Relaxed structures from a DFT study of P substituting for Ti at the coherent interface of C54 TiSi2(001) with O-terminated α-quartz SiO2(0001)

They can include metastable forms and reference structures, such as a clean host or a free molecule. Learned potentials proposed many of the starting structures, and made any amorphous part.

A periodic cell (O36PSi53Ti18), relaxed in r2SCAN with the first 18 atoms held:
108
Lattice="7.1153 4.1324 0 -7.1577 4.1324 0 -1.769 0.4366 24.2586" pbc="T T T"
Si -3.811 5.605 0.044
Si -1.422 1.471 0.061
Si 0.935 5.606 0.055
Si -5.928 4.084 0.247
Si -1.172 4.086 0.249
Si 3.59 4.079 0.243
Si -2.284 0.858 21.632
Si -4.676 4.954 21.62
Si 0.068 4.98 21.626
O -5.15 3.595 22.317
O -0.385 3.609 22.315
O -2.787 7.751 22.315
O -2.396 1.996 22.814
O -4.781 6.104 22.794
O -0.05 6.122 22.802
Ti -5.499 3.092 24.097
Ti -0.74 3.095 24.093
Ti -3.137 7.232 24.092
Ti -0.152 0.706 2.2
Si -2.546 2.102 2.248
Si 2.213 2.098 2.241
Ti -2.554 4.836 2.201
Ti 2.206 4.836 2.197
Si -0.19 6.234 2.244
Si -4.926 3.411 2.277
Si -0.168 3.41 2.277
Si 4.589 3.408 2.276
Si -0.099 2.095 4.39
Si -2.556 3.446 4.381
Si 2.202 3.445 4.365
Ti -4.907 4.838 4.386
Ti -0.149 4.84 4.384
Ti 4.61 4.838 4.383
Si -2.497 6.22 4.389
Si 2.259 6.223 4.383
Si -0.204 7.579 4.371
Si 1.034 1.388 6.516
Ti -1.314 2.777 6.54
Ti 3.434 2.791 6.519
Si -3.67 4.199 6.515
Si 1.086 4.184 6.502
Si 5.851 4.193 6.511
Si -1.361 5.515 6.514
Si 3.4 5.53 6.507
Ti 1.04 6.92 6.514
Ti -3.616 2.785 8.633
Ti 1.086 2.794 8.648
Si -6.069 4.181 8.636
Si 3.487 4.2 8.632
Si 1.089 5.534 8.612
Ti -1.329 6.931 8.634
Si -1.272 1.412 8.729
Si -1.274 4.174 8.657
Si -3.728 5.571 8.654
Si -4.713 3.738 10.619
Si 4.672 3.582 10.729
Si -0.185 6.008 10.664
Si -2.516 1.988 10.845
Si 2.175 2.022 10.83
Si -0.064 3.553 10.773
Ti -2.481 4.928 10.751
Ti 2.252 4.882 10.822
Ti -7.19 4.674 11.068
P 1.29 6.759 12.11
Si 3.35 3.025 12.483
Si -1.42 3.094 12.546
O 2.468 4.363 13.024
O -2.318 4.466 12.966
O -7.334 4.662 12.959
O 1.571 6.667 13.722
O -3.164 6.695 13.911
O -0.815 2.729 14.025
Si 2.284 5.315 14.35
Si -0.14 1.277 14.37
Si -2.481 5.312 14.375
O -5.806 5.565 14.967
O -1.048 5.553 15.04
O 3.713 5.597 15.012
O -3.437 4.592 15.45
O -1.015 0.557 15.522
O 1.341 4.671 15.474
Si -4.874 4.922 16.126
Si -0.093 4.918 16.18
Si 4.655 4.952 16.178
O -5.447 3.528 16.685
O -0.619 3.513 16.742
O 4.085 3.549 16.71
O -2.407 1.811 17.446
O -4.779 5.917 17.394
O -0.025 5.913 17.444
Si -1.459 2.982 18.021
Si -3.875 7.112 17.996
Si 0.892 7.117 18
O -2.383 4.134 18.649
O -7.153 4.117 18.662
O 2.354 4.113 18.66
O -2.84 6.619 19.128
O 1.945 6.623 19.115
O -0.433 2.482 19.155
Si -7.055 5.248 19.819
Si -2.298 5.263 19.806
Si 2.459 5.259 19.805
O -5.54 5.425 20.331
O 3.968 5.448 20.337
O -0.791 5.456 20.335
O -3.161 4.835 21.094
O -7.924 4.856 21.113
O 1.584 4.865 21.096

A periodic cell (O36PSi53Ti18), relaxed in r2SCAN with the first 18 atoms held:
108
Lattice="7.1153 4.1324 0 -7.1577 4.1324 0 -1.769 0.4366 24.2586" pbc="T T T"
Si -3.811 5.605 0.044
Si -1.422 1.471 0.061
Si 0.935 5.606 0.055
Si -5.928 4.084 0.247
Si -1.172 4.086 0.249
Si 3.59 4.079 0.243
Si -2.284 0.858 21.632
Si -4.676 4.954 21.62
Si 0.068 4.98 21.626
O -5.15 3.595 22.317
O -0.385 3.609 22.315
O -2.787 7.751 22.315
O -2.396 1.996 22.814
O -4.781 6.104 22.794
O -0.05 6.122 22.802
Ti -5.499 3.092 24.097
Ti -0.74 3.095 24.093
Ti -3.137 7.232 24.092
Ti -0.152 0.696 2.192
Si -2.546 2.085 2.243
Si 2.212 2.086 2.227
Ti -2.555 4.827 2.188
Ti 2.201 4.828 2.185
Si -0.187 6.222 2.243
Si -4.926 3.402 2.27
Si -0.17 3.402 2.272
Si 4.591 3.406 2.271
Si -2.542 3.43 4.346
Si 2.2 3.431 4.338
Si -0.09 2.084 4.377
Ti -4.907 4.83 4.371
Ti -0.145 4.827 4.387
Ti 4.617 4.82 4.392
Si -2.491 6.203 4.364
Si 2.264 6.206 4.37
Si -0.201 7.572 4.364
Si 1.015 1.373 6.506
Ti -1.324 2.745 6.504
Ti 3.446 2.795 6.467
Si 1.115 4.146 6.494
Si -3.648 4.178 6.461
Si 5.87 4.153 6.532
Si -1.368 5.518 6.513
Si 3.391 5.511 6.499
Ti 1.052 6.906 6.488
Si -3.953 5.536 8.473
Ti -3.574 2.798 8.61
Si -6.017 4.131 8.647
Si -1.064 4.142 8.572
Si 3.513 4.154 8.642
Si 1.092 5.508 8.583
Si -1.266 1.387 8.703
Ti 1.08 2.772 8.707
Ti -1.291 6.862 8.714
P -2.577 4.864 10.075
Si -4.858 3.362 10.682
Si 0.217 6.222 10.721
Si 4.704 3.701 10.823
Ti -7.193 4.705 10.845
Ti 2.314 4.876 10.755
Si -2.496 1.879 10.857
Si 0.038 3.714 10.994
Si 1.87 2.219 11.097
Si -1.603 3.207 12.54
Si 3.397 3.11 12.592
Ti -5.234 4.209 12.871
O -7.157 4.549 12.984
O 2.59 4.511 13.041
O -2.693 4.303 13.229
O -0.87 2.652 13.931
O -5.237 2.717 13.957
O -3.112 6.73 14.005
Si -0.158 1.27 14.35
Si 2.403 5.42 14.403
Si -2.488 5.325 14.501
O -5.729 5.495 14.851
O -0.973 5.487 14.972
O 3.844 5.544 15.096
O 1.424 4.683 15.465
O -0.906 0.553 15.581
O -3.379 4.757 15.711
Si -0.012 4.923 16.157
Si -4.891 5.004 16.202
Si 4.756 4.918 16.259
O -0.556 3.526 16.741
O 4.197 3.515 16.797
O -5.445 3.62 16.765
O 0 5.946 17.406
O -4.931 6.09 17.385
O -2.308 1.799 17.505
Si -1.395 3.016 18.033
Si 3.263 3.028 18.027
Si 0.867 7.153 18.033
O -2.349 4.158 18.635
O 2.377 4.217 18.635
O -7.205 4.139 18.68
O -5.204 2.548 19.165
O -0.381 2.536 19.188
O -2.931 6.599 19.184
Si -7.055 5.274 19.834
Si -2.308 5.258 19.823
Si 2.459 5.314 19.824
O -3.145 1.348 20.348
O -5.53 5.418 20.323
O -0.799 5.474 20.34
O -3.159 4.798 21.105
O -7.921 4.873 21.123
O 1.584 4.865 21.094

A periodic cell (O36PSi53Ti18), relaxed in r2SCAN with the first 18 atoms held:
108
Lattice="7.1153 4.1324 0 -7.1577 4.1324 0 -1.769 0.4366 24.2586" pbc="T T T"
Si -3.811 5.605 0.044
Si -1.422 1.471 0.061
Si 0.935 5.606 0.055
Si -5.928 4.084 0.247
Si -1.172 4.086 0.249
Si 3.59 4.079 0.243
Si -2.284 0.858 21.632
Si -4.676 4.954 21.62
Si 0.068 4.98 21.626
O -5.15 3.595 22.317
O -0.385 3.609 22.315
O -2.787 7.751 22.315
O -2.396 1.996 22.814
O -4.781 6.104 22.794
O -0.05 6.122 22.802
Ti -5.499 3.092 24.097
Ti -0.74 3.095 24.093
Ti -3.137 7.232 24.092
Ti -0.156 0.676 2.187
Si -2.555 2.072 2.234
Si 2.211 2.071 2.234
Ti -2.558 4.811 2.187
Ti 2.201 4.809 2.186
Si -0.19 6.209 2.237
Si -4.928 3.378 2.265
Si -0.165 3.382 2.262
Si 4.588 3.381 2.265
Si -0.082 2.05 4.355
Si -2.543 3.415 4.351
Si 2.219 3.409 4.357
Ti -4.886 4.798 4.368
Ti -0.133 4.801 4.362
Ti 4.625 4.804 4.364
Si -2.488 6.189 4.37
Si 2.278 6.186 4.375
Si -0.177 7.54 4.352
Si 1.062 1.338 6.466
Ti -1.295 2.73 6.48
Ti 3.454 2.743 6.516
Si -3.663 4.117 6.488
Si 5.846 4.129 6.472
Si 1.119 4.168 6.486
Si -1.337 5.459 6.471
Si 3.4 5.458 6.505
Ti 1.047 6.846 6.513
Si -1.266 1.305 8.588
Ti -3.586 2.728 8.624
Ti 1.154 2.71 8.562
Si -6.034 4.143 8.605
Si -1.206 4.13 8.578
Si -3.691 5.472 8.62
Ti -1.343 6.856 8.568
Si 3.446 4.174 8.72
Si 1.21 5.448 8.74
Si -0.097 3.209 10.572
Si -4.941 3.322 10.624
Si 4.772 3.572 10.746
Ti -2.48 4.737 10.68
Si -0.171 6.395 10.671
Si -2.303 2.031 10.8
Si -4.87 6.001 10.786
Ti -0.024 0.664 10.854
P -0.177 4.76 12.136
Si 3.299 3.191 12.499
Si -1.792 3.269 12.745
Ti -5.056 4.311 12.791
O -6.984 4.743 12.93
O 2.589 4.554 13.029
O -2.948 4.303 13.445
O -5.256 2.793 13.85
O -3.126 6.801 13.896
O -1.002 2.631 14.023
Si 2.344 5.486 14.341
Si -0.174 1.281 14.364
Si -2.611 5.462 14.605
O -5.843 5.628 15.016
O -1.091 5.552 15.051
O 3.744 5.63 15.13
O 1.332 4.777 15.396
O -1.022 0.453 15.457
O -3.47 4.956 15.848
Si 4.689 4.918 16.213
Si -0.063 4.967 16.167
Si -4.999 5.09 16.314
O -0.56 3.549 16.743
O 4.086 3.533 16.767
O -5.491 3.651 16.79
O -0.015 5.953 17.445
O -2.26 1.771 17.475
O -5.031 6.123 17.54
Si -1.397 3.013 18.026
Si 3.231 3.057 18.062
Si 0.843 7.166 18.064
O -2.364 4.148 18.631
O -7.233 4.151 18.703
O 2.38 4.268 18.665
O -5.216 2.587 19.197
O -0.396 2.551 19.2
O -2.91 6.615 19.169
Si -7.062 5.292 19.846
Si -2.308 5.26 19.809
Si 2.459 5.356 19.852
O -5.538 5.432 20.336
O -0.798 5.464 20.336
O -3.139 1.378 20.358
O -3.163 4.809 21.093
O -7.918 4.879 21.137
O 1.592 4.886 21.118

A periodic cell (O36PSi53Ti18), relaxed in r2SCAN with the first 18 atoms held:
108
Lattice="7.1153 4.1324 0 -7.1577 4.1324 0 -1.769 0.4366 24.2586" pbc="T T T"
Si -3.811 5.605 0.044
Si -1.422 1.471 0.061
Si 0.935 5.606 0.055
Si -5.928 4.084 0.247
Si -1.172 4.086 0.249
Si 3.59 4.079 0.243
Si -2.284 0.858 21.632
Si -4.676 4.954 21.62
Si 0.068 4.98 21.626
O -5.15 3.595 22.317
O -0.385 3.609 22.315
O -2.787 7.751 22.315
O -2.396 1.996 22.814
O -4.781 6.104 22.794
O -0.05 6.122 22.802
Ti -5.499 3.092 24.097
Ti -0.74 3.095 24.093
Ti -3.137 7.232 24.092
Ti -0.183 0.661 2.184
Si -2.575 2.058 2.233
Si 2.186 2.056 2.237
Ti -2.587 4.796 2.187
Ti 2.176 4.792 2.18
Si -0.215 6.182 2.239
Si -4.955 3.366 2.265
Si -0.194 3.373 2.272
Si 4.561 3.364 2.268
Si -2.619 3.397 4.341
Si 2.155 3.398 4.346
Si -0.254 7.527 4.335
Si -0.156 2.033 4.36
Ti -4.964 4.789 4.374
Ti -0.207 4.788 4.392
Ti 4.554 4.79 4.369
Si -2.552 6.169 4.38
Si 2.211 6.171 4.357
Si 0.95 1.313 6.485
Ti -1.397 2.732 6.469
Ti 3.364 2.715 6.497
Si -3.733 4.117 6.488
Si 1.025 4.071 6.497
Si 5.79 4.099 6.477
Si 3.298 5.443 6.476
Si -1.444 5.461 6.521
Ti 0.959 6.819 6.467
Si -1.662 1.326 8.489
Si -5.944 4.054 8.532
Ti -3.764 2.708 8.64
Si 3.355 4.098 8.648
Si 0.973 5.416 8.595
Si -3.81 5.452 8.613
Ti 0.928 2.647 8.668
Si -1.382 4.079 8.666
Ti -1.393 6.884 8.672
P -0.251 0.708 10.077
Ti -2.585 4.862 10.739
Si -0.101 5.949 10.704
Si -5.056 3.088 10.801
Si 4.341 3.322 10.769
Si -0.225 3.623 10.838
Ti 2.123 4.6 10.828
Si -4.862 6.092 10.775
Si -2.949 1.999 11.029
Si -1.574 3.039 12.618
Si 3.02 2.864 12.825
Ti -5.042 4.411 12.841
O -2.481 4.439 13.08
O 2.327 4.377 13.135
O -6.843 4.668 13.133
O -4.928 2.836 13.89
O -2.881 6.91 13.92
O -0.857 2.648 14.039
Si -2.376 5.458 14.42
Si 2.456 5.484 14.384
Si -0.021 1.323 14.494
O 3.945 5.435 14.981
O -0.884 5.542 14.96
O -5.733 5.772 15.182
O -0.832 0.517 15.628
O -3.337 4.847 15.561
O 1.511 4.905 15.567
Si 4.811 4.929 16.232
Si 0.041 5.033 16.193
Si -4.77 5.063 16.287
O -5.306 3.64 16.787
O -0.477 3.625 16.775
O 4.248 3.562 16.852
O -2.294 1.902 17.41
O -0.011 6.067 17.427
O -4.712 6.014 17.574
Si -1.385 3.092 18.01
Si 0.923 7.232 18.032
Si 3.36 3.088 18.114
O -7.144 4.244 18.639
O -2.346 4.249 18.594
O 2.4 4.253 18.655
O -5.212 2.59 19.207
O -0.425 2.592 19.207
O -2.827 6.724 19.296
Si -7.055 5.335 19.834
Si -2.292 5.301 19.83
Si 2.456 5.35 19.846
O -0.78 5.465 20.343
O -3.146 1.381 20.363
O -5.542 5.475 20.356
O -3.165 4.797 21.084
O -7.927 4.874 21.104
O 1.591 4.874 21.114

A periodic cell (O36PSi53Ti18), relaxed in r2SCAN with the first 18 atoms held:
108
Lattice="7.1153 4.1324 0 -7.1577 4.1324 0 -1.769 0.4366 24.2586" pbc="T T T"
Si -3.811 5.605 0.044
Si -1.422 1.471 0.061
Si 0.935 5.606 0.055
Si -5.928 4.084 0.247
Si -1.172 4.086 0.249
Si 3.59 4.079 0.243
Si -2.284 0.858 21.632
Si -4.676 4.954 21.62
Si 0.068 4.98 21.626
O -5.15 3.595 22.317
O -0.385 3.609 22.315
O -2.787 7.751 22.315
O -2.396 1.996 22.814
O -4.781 6.104 22.794
O -0.05 6.122 22.802
Ti -5.499 3.092 24.097
Ti -0.74 3.095 24.093
Ti -3.137 7.232 24.092
Ti -0.155 0.727 2.2
Si -2.553 2.122 2.249
Si 2.207 2.118 2.241
Ti -2.553 4.858 2.203
Ti 2.202 4.86 2.191
Si -0.193 6.261 2.247
Si -4.928 3.433 2.279
Si -0.168 3.435 2.278
Si 4.587 3.433 2.282
Si -0.149 2.131 4.384
Si -2.584 3.473 4.381
Si 2.161 3.475 4.356
Ti -4.94 4.866 4.386
Ti -0.196 4.877 4.384
Ti 4.565 4.87 4.393
Si -2.538 6.256 4.393
Si 2.221 6.259 4.379
Si -0.245 7.613 4.372
Si 0.991 1.426 6.473
Ti 3.386 2.85 6.516
Si -3.705 4.237 6.514
Si 5.792 4.236 6.529
Si 1.077 4.266 6.469
Si -1.398 5.585 6.527
Si 3.344 5.592 6.524
Ti 1.004 6.976 6.518
Ti -1.347 2.836 6.559
Ti 0.935 2.848 8.544
Si -6.142 4.27 8.635
Si -3.797 5.601 8.622
Si -1.39 1.432 8.739
Ti -3.68 2.857 8.689
Si -1.337 4.27 8.684
Si 3.376 4.293 8.651
Si 0.999 5.589 8.667
Ti -1.413 6.997 8.677
Si 2.175 2.47 10.536
Si -5.091 3.38 10.641
Si -0.135 6.234 10.714
Si -0.055 3.679 10.759
Si 4.557 3.664 10.776
Ti -2.582 4.961 10.813
Si -2.557 2.031 10.902
Ti -0.07 0.7 11.043
Ti 2.138 5.039 11.361
P -4.81 5.06 12.108
Si -1.306 3.043 12.577
Si -3.596 6.927 12.658
O -7.472 4.484 12.924
O -2.094 4.438 13.046
O 1.969 6.152 13.074
O 2.414 3.832 13.211
O -0.655 2.615 14.014
O -2.779 6.697 14.034
Si 2.422 5.151 14.235
Si -0.083 1.108 14.327
Si -2.258 5.247 14.479
O 3.889 5.448 14.847
O -5.723 5.366 14.894
O -0.84 5.465 15.136
O -3.311 4.568 15.489
O 1.553 4.767 15.539
O -0.895 0.472 15.569
Si -4.781 4.878 16.117
Si 4.745 4.918 16.128
Si 0.127 4.883 16.273
O -5.326 3.506 16.745
O -0.397 3.467 16.812
O 4.158 3.564 16.75
O -2.358 1.875 17.322
O -4.756 5.954 17.323
O 0.098 5.885 17.529
Si -1.398 2.984 17.991
Si -3.861 7.126 17.986
Si 0.971 7.132 18.044
O 2.362 4.132 18.646
O -2.325 4.16 18.584
O -7.114 4.122 18.666
O -2.869 6.609 19.145
O -5.117 2.531 19.194
O -0.484 2.459 19.205
Si -7.059 5.238 19.84
Si -2.295 5.248 19.787
Si 2.47 5.255 19.816
O -5.546 5.445 20.345
O 3.984 5.428 20.33
O -0.799 5.456 20.345
O -7.917 4.826 21.136
O -3.172 4.797 21.064
O 1.586 4.852 21.099

A slab (O36PSi53Ti18), relaxed in r2SCAN with the first 18 atoms held:
108
Lattice="7.1153 4.1324 0 -7.1577 4.1324 0 0 0 37.04" pbc="T T F"
Si -4.676 4.954 15.169
Si 0.068 4.98 15.175
Si 4.831 4.99 15.181
O -5.15 3.595 15.866
O -0.385 3.609 15.864
O 4.371 3.619 15.863
O 2.377 1.972 16.343
O -2.396 1.996 16.363
O -0.05 6.122 16.351
Ti -0.74 3.095 17.642
Ti 4.021 3.1 17.641
Ti 1.616 7.224 17.646
Si -3.191 1.908 17.869
Si 1.578 1.91 17.852
Si -0.834 6.043 17.862
Si -0.539 0.388 18.054
Si -2.941 4.523 18.057
Si 1.821 4.516 18.051
O -0.461 1.629 6.486
O -2.866 5.77 6.492
O 1.907 5.771 6.487
O -0.684 2.89 7.47
O 4.076 2.897 7.478
O 1.682 7.03 7.473
Si -0.058 1.505 8.046
Si 2.305 5.643 8.047
Si -2.459 5.642 8.05
O 1.449 1.466 8.559
O -0.95 5.595 8.558
O 3.811 5.601 8.565
O -0.909 0.633 9.105
O -3.311 4.773 9.112
O 1.45 4.772 9.104
Si -4.788 4.984 9.725
Si -0.026 4.98 9.72
Si 4.733 4.979 9.726
O -5.326 3.572 10.292
O -0.556 3.564 10.284
O 4.194 3.568 10.293
O -2.349 1.846 10.999
O 2.394 1.855 10.997
O -0.001 5.981 10.994
Si -1.419 3.037 11.551
Si 3.327 3.041 11.558
Si 0.925 7.172 11.555
O 0.026 0.05 12.189
O -2.357 4.186 12.175
O 2.396 4.19 12.192
O -0.421 2.544 12.724
O 4.321 2.538 12.73
O 1.924 6.678 12.726
Si 0.103 1.162 13.361
Si -2.298 5.289 13.355
Si 2.457 5.3 13.365
O 1.61 1.321 13.904
O -0.797 5.472 13.904
O 3.959 5.485 13.915
O -3.165 4.829 14.638
O 1.584 4.859 14.649
O -0.771 0.734 14.651
Ti -4.344 5.242 20.009
Ti 0.415 5.241 20.004
Ti 5.174 5.242 20.01
Si -4.336 2.507 20.063
Si 0.425 2.504 20.055
Si -1.962 3.813 20.087
Si 2.795 3.816 20.088
Si -1.978 6.64 20.061
Si 0.395 7.947 20.086
Ti 0.439 1.106 22.2
Si -1.913 2.487 22.202
Si 2.848 2.487 22.201
Si -4.37 3.845 22.184
Si 0.391 3.845 22.176
Si 5.144 3.848 22.184
Ti -1.966 5.237 22.202
Ti 2.795 5.238 22.205
Si 0.445 6.618 22.2
Si -0.796 1.762 24.326
Ti -3.148 3.169 24.337
Ti 1.612 3.156 24.329
Si -5.492 4.569 24.326
Si -0.729 4.565 24.307
Si 4.025 4.577 24.332
Si -3.193 5.899 24.332
Si 1.564 5.902 24.331
Ti -0.786 7.308 24.331
Ti -0.795 3.178 26.439
Ti 4.022 3.166 26.449
Si -0.804 5.909 26.45
Si -0.718 0.426 26.491
Si 1.639 1.767 26.491
Si 1.665 4.543 26.456
Si -3.142 4.561 26.51
Si 3.96 5.928 26.514
Ti 1.606 7.301 26.465
Si 0.425 2.623 28.462
Si 2.894 3.906 28.568
Si -1.961 3.998 28.607
Ti 0.428 5.174 28.585
Si -1.874 6.546 28.593
Si 2.728 6.507 28.643
Si 0.304 7.772 28.576
Ti -1.886 1.204 28.686
Ti -4.383 5.206 28.722
P 0.363 1.136 30.141
Si -3.139 3.171 30.403
Si 1.554 3.405 30.413

A slab (O36PSi53Ti18), relaxed in r2SCAN with the first 18 atoms held:
108
Lattice="7.1153 4.1324 0 -7.1577 4.1324 0 0 0 37.04" pbc="T T F"
Si -4.676 4.954 15.169
Si 0.068 4.98 15.175
Si 4.831 4.99 15.181
O -5.15 3.595 15.866
O -0.385 3.609 15.864
O 4.371 3.619 15.863
O 2.377 1.972 16.343
O -2.396 1.996 16.363
O -0.05 6.122 16.351
Ti -0.74 3.095 17.642
Ti 4.021 3.1 17.641
Ti 1.616 7.224 17.646
Si -3.191 1.908 17.869
Si 1.578 1.91 17.852
Si -0.834 6.043 17.862
Si -0.539 0.388 18.054
Si -2.941 4.523 18.057
Si 1.821 4.516 18.051
O -0.458 1.63 6.488
O -2.864 5.769 6.492
O 1.909 5.768 6.487
O -0.68 2.891 7.471
O 4.077 2.896 7.479
O 1.688 7.028 7.473
Si -0.054 1.506 8.048
Si 2.309 5.64 8.048
Si -2.456 5.641 8.051
O 1.453 1.466 8.56
O -0.947 5.594 8.556
O 3.815 5.596 8.564
O -0.904 0.635 9.109
O -3.308 4.773 9.114
O 1.453 4.771 9.105
Si -4.785 4.985 9.727
Si -0.023 4.981 9.721
Si 4.736 4.978 9.728
O -5.321 3.572 10.293
O -0.554 3.565 10.285
O 4.2 3.567 10.296
O -2.349 1.849 10.999
O 2.396 1.857 10.998
O 0.001 5.983 10.993
Si -1.418 3.039 11.552
Si 3.329 3.042 11.559
Si 0.926 7.174 11.555
O 0.027 0.055 12.185
O -2.357 4.191 12.173
O 2.397 4.195 12.188
O -0.423 2.547 12.728
O 4.317 2.54 12.736
O 1.921 6.68 12.731
Si 0.102 1.163 13.361
Si -2.299 5.29 13.356
Si 2.457 5.302 13.365
O 1.61 1.321 13.903
O -0.796 5.473 13.903
O 3.959 5.485 13.915
O -3.164 4.827 14.639
O 1.584 4.858 14.65
O -0.771 0.734 14.651
Ti -4.344 5.243 20.005
Ti 0.413 5.245 20.002
Ti 5.173 5.242 20.005
Si -4.335 2.51 20.062
Si 0.422 2.506 20.054
Si -1.961 3.814 20.084
Si 2.798 3.821 20.087
Si -1.98 6.641 20.059
Si 0.397 7.95 20.088
Ti 0.434 1.112 22.203
Si -1.912 2.49 22.195
Si 2.842 2.487 22.189
Si -4.371 3.85 22.174
Si 0.382 3.851 22.175
Si 5.149 3.851 22.182
Ti -1.962 5.236 22.197
Ti 2.791 5.241 22.209
Si 0.444 6.621 22.204
Si -0.795 1.796 24.331
Ti -3.152 3.171 24.313
Ti 1.613 3.172 24.312
Si -5.503 4.566 24.327
Si -0.733 4.56 24.329
Si 4.021 4.578 24.322
Si -3.186 5.904 24.312
Si 1.557 5.892 24.343
Ti -0.79 7.3 24.332
Si 1.618 1.774 26.449
Ti 4.023 3.162 26.421
Si -3.172 4.58 26.431
Si -0.731 0.438 26.467
Ti -0.768 3.186 26.502
Si 1.653 4.519 26.491
Si -0.797 5.912 26.493
Si 3.965 5.946 26.472
Ti 1.571 7.302 26.456
Si 2.72 6.432 28.541
Si 0.42 2.28 28.589
Si 2.938 3.902 28.571
Si -1.985 4.164 28.591
Si -1.868 6.666 28.594
Si 0.277 8.014 28.564
Ti -1.947 1.253 28.675
Ti 0.426 5.048 28.683
Ti -4.358 5.259 28.683
P -1.052 3.059 30.442
Si 1.754 3.075 30.356
Si -3.382 3.346 30.353

A slab (O36PSi53Ti18, net moment 0.9 μB), relaxed in r2SCAN with the first 18 atoms held:
108
Lattice="7.1153 4.1324 0 -7.1577 4.1324 0 0 0 37.04" pbc="T T F"
Si -4.676 4.954 15.169
Si 0.068 4.98 15.175
Si 4.831 4.99 15.181
O -5.15 3.595 15.866
O -0.385 3.609 15.864
O 4.371 3.619 15.863
O 2.377 1.972 16.343
O -2.396 1.996 16.363
O -0.05 6.122 16.351
Ti -0.74 3.095 17.642
Ti 4.021 3.1 17.641
Ti 1.616 7.224 17.646
Si -3.191 1.908 17.869
Si 1.578 1.91 17.852
Si -0.834 6.043 17.862
Si -0.539 0.388 18.054
Si -2.941 4.523 18.057
Si 1.821 4.516 18.051
O -0.462 1.627 6.484
O -2.864 5.773 6.492
O 1.912 5.764 6.485
O -0.682 2.888 7.468
O 4.079 2.9 7.479
O 1.687 7.025 7.468
Si -0.056 1.503 8.043
Si 2.309 5.64 8.046
Si -2.456 5.643 8.05
O 1.453 1.462 8.553
O -0.947 5.595 8.556
O 3.814 5.599 8.566
O -0.905 0.633 9.106
O -3.308 4.775 9.112
O 1.452 4.771 9.103
Si -4.787 4.985 9.723
Si -0.023 4.981 9.72
Si 4.736 4.978 9.726
O -5.323 3.573 10.291
O -0.555 3.565 10.284
O 4.2 3.566 10.294
O -2.346 1.847 10.999
O 2.392 1.859 10.992
O 0.002 5.982 10.993
Si -1.417 3.038 11.551
Si 3.328 3.042 11.556
Si 0.927 7.174 11.554
O 0.027 0.053 12.186
O -2.356 4.189 12.173
O 2.397 4.194 12.187
O -0.42 2.546 12.726
O 4.315 2.537 12.733
O 1.923 6.68 12.728
Si 0.103 1.162 13.361
Si -2.299 5.289 13.355
Si 2.457 5.301 13.364
O 1.61 1.32 13.903
O -0.797 5.473 13.904
O 3.959 5.484 13.915
O -0.771 0.734 14.65
O -3.164 4.827 14.639
O 1.583 4.858 14.648
Ti -4.343 5.243 20.009
Ti 0.413 5.242 20.004
Ti 5.171 5.241 20.007
Si 0.423 2.506 20.058
Si -1.961 3.817 20.084
Si 2.792 3.815 20.091
Si -1.978 6.643 20.06
Si 2.775 6.638 20.062
Si 0.392 7.946 20.087
Ti 0.441 1.104 22.204
Si -1.921 2.489 22.191
Si 2.842 2.49 22.208
Si -4.374 3.847 22.186
Si 0.385 3.847 22.181
Si 5.143 3.852 22.186
Ti -1.972 5.243 22.198
Ti 2.79 5.239 22.207
Si 0.449 6.62 22.206
Si -0.792 1.767 24.29
Ti -3.141 3.181 24.337
Ti 1.607 3.174 24.345
Si 3.993 4.549 24.332
Si -5.503 4.556 24.34
Si -0.726 4.611 24.318
Si -3.181 5.915 24.342
Ti -0.793 7.288 24.337
Si 1.551 5.892 24.358
Ti -0.781 3.172 26.371
Si 6.382 4.55 26.421
Si 3.93 5.901 26.427
Si 1.626 1.782 26.483
Ti 3.977 3.173 26.494
Si -3.166 4.581 26.475
Ti 1.611 7.298 26.506
Si 1.539 4.596 26.564
Si -0.713 5.879 26.567
Si -1.911 3.853 28.439
Ti -1.879 1.216 28.488
Si 0.435 2.58 28.465
Si -6.791 3.99 28.576
Si 2.912 6.515 28.614
Si -1.827 6.854 28.616
Si 2.827 3.997 28.663
Ti -4.385 5.191 28.671
P -2.294 5.23 30.17
Si 1.748 2.892 30.415
Ti -0.195 1.361 30.516
Si -2.718 2.757 30.489
